Relaxed structures: Fm-3m SnF3(100) on P213 FeSi(100)

1 cell of SnF3(100) on 2 of FeSi(100), with [01-1] along [011]; the film is strained by +1.3% and +1.3% in the plane and +0.0% along its normal. The learned potential PET-MAD placed the film on the substrate, for up to three pairs of terminations. DFT then relaxed up to 6 Å on each side of the interface, with the rest of the substrate held and the rest of the film rigid, and the same atoms of each slab alone.

The interface (30 F, 44 Fe, 44 Si and 10 Sn atoms), relaxed in r2SCAN+rVV10:
128
Lattice="4.3987 4.3987 0 -4.3987 4.3987 0 0 0 57.6" pbc="T T F"
Si -0.514 1.784 6.683
Fe 1.69 2.608 6.717
Si -0.514 6.183 6.683
Fe 1.69 7.007 6.717
Si -2.601 4.802 7.349
Si 1.798 4.802 7.349
Fe -0.46 3.939 7.559
Fe 3.939 3.939 7.559
Fe 0.48 1.694 8.79
Si -1.795 2.604 8.827
Si 2.604 2.604 8.827
Fe 0.48 6.093 8.79
Si 0.401 3.992 9.653
Fe -1.707 4.891 9.745
Fe 2.691 4.891 9.745
Si 0.401 8.391 9.653
Fe 1.706 2.692 10.944
Fe 1.706 7.09 10.944
Si -0.408 1.797 11.041
Si -0.408 6.195 11.041
Si -2.601 4.8 11.836
Si 1.798 4.8 11.836
Fe -0.497 3.902 11.932
Fe 3.902 3.902 11.932
Fe 0.497 1.703 13.138
Fe 0.497 6.101 13.138
Si -1.798 2.601 13.233
Si 2.601 2.601 13.233
Si -3.997 3.997 14.036
Si 0.401 3.997 14.036
Fe -1.703 4.895 14.131
Fe 2.696 4.895 14.131
Fe -2.696 2.696 15.337
Fe 1.703 2.696 15.337
Si -0.401 1.798 15.432
Si -0.401 6.197 15.432
Si -2.601 4.8 16.235
Si 1.798 4.8 16.235
Fe -0.497 3.902 16.33
Fe 3.902 3.902 16.33
Fe 0.497 1.703 17.537
Fe 0.497 6.101 17.537
Si -1.798 2.601 17.632
Si 2.601 2.601 17.632
Si -3.997 3.997 18.434
Si 0.401 3.997 18.434
Fe -1.703 4.895 18.53
Fe 2.696 4.895 18.53
Fe -2.696 2.696 19.736
Fe 1.703 2.696 19.736
Si -0.401 1.798 19.831
Si -0.401 6.197 19.831
Si -2.601 4.8 20.634
Si 1.798 4.8 20.634
Fe -0.497 3.902 20.729
Fe 3.902 3.902 20.729
Fe 0.497 1.703 21.935
Fe 0.497 6.101 21.935
Si -1.798 2.601 22.03
Si 2.601 2.601 22.03
Si -3.997 3.997 22.833
Si 0.401 3.997 22.833
Fe -1.703 4.895 22.928
Fe 2.696 4.895 22.928
Fe -2.696 2.696 24.135
Fe 1.703 2.696 24.135
Si -0.401 1.798 24.23
Si -0.401 6.197 24.23
Si -2.604 4.799 25.037
Si 1.792 4.801 25.037
Fe -0.491 3.904 25.119
Fe 3.906 3.906 25.119
Fe 0.498 1.704 26.324
Fe 0.493 6.109 26.325
Si -1.801 2.625 26.43
Si 2.606 2.617 26.428
Si -3.99 3.991 27.253
Si 0.413 4.002 27.255
Fe -1.702 4.908 27.278
Fe 2.692 4.916 27.28
Fe 1.741 2.652 28.506
Fe 1.716 7.055 28.52
Si -0.392 1.778 28.673
Si -0.419 6.194 28.753
Fe -0.503 3.962 29.4
Si -2.706 4.814 29.377
Si 1.73 4.807 29.383
Fe 3.894 3.998 29.461
F -0.318 3.088 31.149
Sn -0.316 8.053 31.987
F -0.678 5.902 32.085
F -2.574 3.69 32.433
Sn -0.59 4.022 32.846
F 1.34 4.291 32.991
F -0.459 2.342 33.831
F -0.265 7.893 34.156
F -1.236 4.854 34.455
F 2.218 3.293 36.247
F -0.381 1.051 36.255
Sn -0.197 3.468 36.251
F -2.615 3.648 36.26
F -0.024 5.885 36.253
Sn -0.198 7.867 36.252
F -0.203 7.867 38.237
F -0.192 3.471 38.606
F -0.024 1.486 40.593
F -2.181 3.293 40.586
Sn -0.198 3.468 40.591
F 1.784 3.648 40.6
F -0.381 5.449 40.595
Sn -0.197 7.867 40.59
F -0.203 3.469 42.577
F -0.192 7.87 42.945
F -0.381 1.051 44.934
F 2.218 3.293 44.926
Sn -0.197 3.468 44.93
F -2.615 3.648 44.94
F -0.024 5.885 44.932
Sn -0.198 7.867 44.931
F -0.185 7.865 46.962
F 0.394 3.535 47.087
F -1.919 3.501 48.593
F 0.068 1.498 48.887
F 0.061 5.52 48.904
Sn 0.056 3.502 49.049
Sn 0.111 7.882 49.127
F 2.061 3.507 49.212
F -0.314 3.518 50.919

The strained slab of Fm-3m SnF3(100) alone (30 F and 10 Sn atoms), relaxed in r2SCAN+rVV10:
40
Lattice="4.3987 4.3987 0 -4.3987 4.3987 0 0 0 34.56" pbc="T T F"
F -0.18 3.564 6.97
F 2.09 3.736 8.745
Sn 0.09 8.132 8.749
Sn 0.073 3.741 8.844
F 0.067 5.766 8.798
F 0.089 1.753 9.17
F -1.912 3.749 9.219
F 0.347 3.973 10.792
F -0.132 7.946 10.883
F -0.352 1.102 12.92
F 2.248 3.344 12.912
Sn -0.168 3.519 12.916
F -2.586 3.7 12.925
F 0.005 5.936 12.918
Sn -0.169 7.918 12.917
F -0.174 7.919 14.903
F -0.163 3.522 15.271
F 0.005 1.538 17.258
F -2.151 3.344 17.252
Sn -0.169 3.52 17.256
F 1.813 3.7 17.265
F -0.352 5.501 17.26
Sn -0.168 7.918 17.256
F -0.174 3.52 19.242
F -0.163 7.921 19.61
F -0.352 1.102 21.6
F 2.248 3.344 21.591
Sn -0.168 3.519 21.595
F -2.586 3.7 21.605
F 0.005 5.936 21.598
Sn -0.169 7.918 21.596
F -0.156 7.916 23.627
F 0.424 3.586 23.752
F -1.889 3.552 25.258
F 0.097 1.549 25.552
F 0.09 5.572 25.569
Sn 0.085 3.554 25.714
Sn 0.14 7.933 25.792
F 2.09 3.558 25.877
F -0.285 3.569 27.584
